Relaxed surfaces of ClCdS2HgH (P21/m)

Miller indices refer to the conventional cell with roughly a = 4.1 Å, b = 4.1 Å, c = 16.0 Å, beta = 91.0°. A slab's termination, or an adsorbate's site, needn't be the most stable one. Unless it was free, the lattice is the bulk crystal's, which may come from another functional.

A (001) slab (2 Cd, 2 Cl, 2 H, 2 Hg and 4 S atoms), relaxed in r2SCAN+rVV10:
12
Lattice="4.1579 0 0 0 4.1359 0 0 0 28.1998" pbc="T T F"
H 1.878 1.034 6.812
S 3.103 1.034 7.371
Hg 2.738 3.102 8.863
S 0.725 3.102 10.356
Cd 0.799 1.034 11.797
Cl 2.872 1.034 13.169
Cl 0.789 3.102 15.03
Cd 2.862 3.102 16.403
S 2.936 1.034 17.844
Hg 0.923 1.034 19.337
S 0.558 3.102 20.829
H 1.783 3.102 21.388

A (001) slab (2 Cd, 2 Cl, 2 H, 2 Hg and 4 S atoms), relaxed in r2SCAN+rVV10:
12
Lattice="4.1579 0 0 0 4.1359 0 0 0 28.1838" pbc="T T F"
Cl 1.059 3.102 7.041
Cd 3.139 3.102 8.44
S 3.131 1.034 9.88
Hg 1.048 1.034 11.361
S 1.017 3.102 12.88
H 2.343 3.102 13.121
H 1.567 1.034 15.063
S 2.892 1.034 15.303
Hg 2.862 3.102 16.823
S 0.778 3.102 18.303
Cd 0.771 1.034 19.744
Cl 2.851 1.034 21.143

A (001) slab (4 Cd, 4 Cl, 4 H, 4 Hg and 8 S atoms), relaxed in r2SCAN+rVV10 with the first 14 atoms held:
24
Lattice="4.1579 0 0 0 4.1359 0 0 0 43.8716" pbc="T T F"
Cl 2.87 1.034 13.166
Cl 0.791 3.102 15.034
Cd 2.871 3.102 16.388
S 2.861 1.034 17.815
Hg 0.772 1.034 19.27
S 0.757 3.102 20.754
H 2.075 3.102 21.01
H 1.338 1.034 22.862
S 2.656 1.034 23.117
Hg 2.64 3.102 24.602
S 0.552 3.102 26.056
Cd 0.542 1.034 27.484
Cl 2.621 1.034 28.838
Cl 0.543 3.102 30.706
H 1.878 1.034 6.812
S 3.103 1.034 7.371
Hg 2.738 3.102 8.863
S 0.725 3.102 10.356
Cd 0.799 1.034 11.797
Cd 2.614 3.102 32.075
S 2.687 1.034 33.516
Hg 0.675 1.034 35.008
S 0.31 3.102 36.501
H 1.535 3.102 37.059
